Relaxed point defects in CsYS2 (R-3m)

Each is one defect in a periodic cell, named by the atoms that it adds and removes. Nearby atoms may have rearranged, and its site needn't be the most stable one. Unless it was free, the lattice is the bulk crystal's, which may come from another functional.

P in place of one S atom (Cs12PS23Y12, charge +1), loosely relaxed in r2SCAN+rVV10:
48
Lattice="-8.1259 2.3457 -8.0181 -2.0315 -8.2101 -8.0181 -10.1573 1.1729 8.0181" pbc="T T T"
Cs -10.177 -5.858 -15.998
Y -10.147 -3.596 -12.136
P -10.151 -6.332 -11.025
S -12.143 -2.418 -10.586
S -8.158 -2.411 -10.567
S -5.918 -5.815 -10.501
Cs -12.126 -4.757 -8.051
Cs -14.233 -1.237 -8.051
Cs -10.158 -1.141 -8.057
Cs -8.147 -4.751 -8.043
Cs -16.278 -4.665 -8.013
S -8.152 -7.021 -5.498
S -4.178 -7.015 -5.512
S -14.192 -3.558 -5.503
S -18.178 -3.533 -5.495
S -10.107 -3.446 -5.494
S -6.159 -3.434 -5.485
S -12.318 -0.03 -5.538
S -8.126 0.551 -4.845
Y -14.09 -5.885 -4.027
Y -10.145 -5.844 -4.032
Y -6.135 -5.802 -4.042
Y -12.208 -2.362 -4.026
Y -4.02 -2.396 -4.019
Y -16.217 -2.327 -4.021
Y -14.347 1.197 -4.021
Y -10.581 1.218 -3.985
Y -5.663 1.18 -3.972
Y -8.139 -2.294 -3.904
S -12.155 -4.696 -2.541
S -8.146 -4.633 -2.549
S -10.258 -1.181 -2.548
S -5.984 -1.22 -2.546
S -2.007 -1.186 -2.543
S -14.234 -1.132 -2.545
S -16.304 2.367 -2.535
S -12.354 2.437 -2.493
Cs -14.187 -3.456 0.019
Cs -10.16 -3.523 -0.007
Cs -8.109 -0.077 -0.037
Cs -16.286 0.043 -0.028
Cs -12.157 -0.015 -0.015
Cs -4.076 -0.004 -0.012
S -12.165 -2.394 2.519
S -8.154 -2.357 2.527
S -14.093 1.108 2.481
S -10.105 1.151 2.513
Y -10.177 -1.202 4.006

P in place of one S atom (Cs12PS23Y12, charge +3), loosely relaxed in r2SCAN+rVV10:
48
Lattice="-8.1259 2.3457 -8.0181 -2.0315 -8.2101 -8.0181 -10.1573 1.1729 8.0181" pbc="T T T"
S -8.393 -4.99 -13.176
Y -10.337 -3.299 -12.113
P -9.723 -6.127 -11.856
S -8.233 -2.417 -10.566
S -5.91 -5.868 -10.47
S -12.221 -2.367 -10.531
Cs -16.34 -4.675 -7.987
Cs -8.138 -4.726 -7.987
Cs -14.266 -1.248 -7.974
Cs -10.16 -1.118 -8.03
Cs -6.161 -1.125 -8.002
Cs -12.199 -4.689 -7.95
S -8.162 -7.036 -5.472
S -4.19 -6.953 -5.507
S -10.128 -3.441 -5.466
S -6.162 -3.447 -5.462
S -12.313 -0.007 -5.517
S -14.266 -3.519 -5.439
S -8.046 0.412 -5.173
Y -10.522 1.234 -4.116
Y -14.036 -5.875 -4.023
Y -10.149 -5.847 -4.013
Y -6.184 -5.818 -4.023
Y -4.026 -2.424 -4.022
Y -12.201 -2.334 -4
Y -14.342 1.191 -3.993
Y -8.145 -2.371 -3.91
Y -16.211 -2.33 -3.882
Y -5.43 0.813 -3.855
S -2.041 -1.178 -2.56
S -10.158 -1.035 -2.595
S -8.164 -4.655 -2.511
S -12.142 -4.645 -2.538
S -6.024 -1.308 -2.463
S -14.247 -1.14 -2.511
S -16.296 2.366 -2.515
S -12.27 2.403 -2.518
Cs -12.264 -6.967 -0.066
Cs -12.109 -0.007 -0.077
Cs -10.173 -3.502 -0.027
Cs -14.214 -3.429 0.022
Cs -8.091 -0.037 0.034
Cs -4.064 -0.015 0.037
S -13.982 1.043 2.415
S -12.17 -2.319 2.485
S -10.085 1.15 2.52
S -8.183 -2.424 2.57
Y -10.153 -1.172 4.036

P in place of one S atom (Cs12PS23Y12, charge +2, atomic moments summing to 0.5 μB), relaxed in r2SCAN+rVV10:
48
Lattice="-8.1259 2.3457 -8.0181 -2.0315 -8.2101 -8.0181 -10.1573 1.1729 8.0181" pbc="T T T"
Y -10.153 -3.435 -12.146
S -12.137 -2.397 -10.572
S -8.17 -2.401 -10.558
S -5.933 -5.827 -10.505
Cs -2.047 -8.179 -8.005
Cs -16.293 -4.654 -8.005
Cs -12.172 -4.722 -8
Cs -8.12 -4.724 -7.997
Cs -10.158 -1.129 -8.043
S -12.366 -0.059 -5.571
S -8.138 -7.025 -5.481
S -14.211 -3.549 -5.492
S -10.112 -3.442 -5.475
S -6.145 -3.447 -5.472
S -4.119 -7.038 -5.447
S -18.246 -3.554 -5.423
S -8.128 0.484 -4.948
Y -14.071 -5.875 -4.016
Y -10.144 -5.842 -4.026
Y -6.127 -5.811 -4.024
Y -12.226 -2.365 -4.018
Y -4.036 -2.382 -4
Y -16.22 -2.326 -4.006
Y -5.593 1.139 -4.032
Y -14.357 1.182 -4.013
Y -10.656 1.175 -4.048
Y -8.128 -2.344 -3.904
P -8.119 1.709 -3.173
S -10.224 -1.141 -2.567
S -12.146 -4.679 -2.534
S -8.141 -4.65 -2.539
S -6.007 -1.164 -2.546
S -2.012 -1.177 -2.547
S -14.242 -1.143 -2.532
S -16.294 2.372 -2.529
S -12.346 2.422 -2.496
Cs -6.132 -3.572 -0.035
Cs -14.194 -3.468 0.02
Cs -10.158 -3.525 -0.004
Cs -16.272 0.038 -0.024
Cs -12.141 -0.023 -0.041
Cs -8.1 -0.047 0.012
Cs -4.052 0.009 -0.004
S -12.169 -2.353 2.517
S -8.169 -2.356 2.529
S -14.039 1.081 2.457
S -10.099 1.155 2.517
Y -10.158 -1.173 4.023
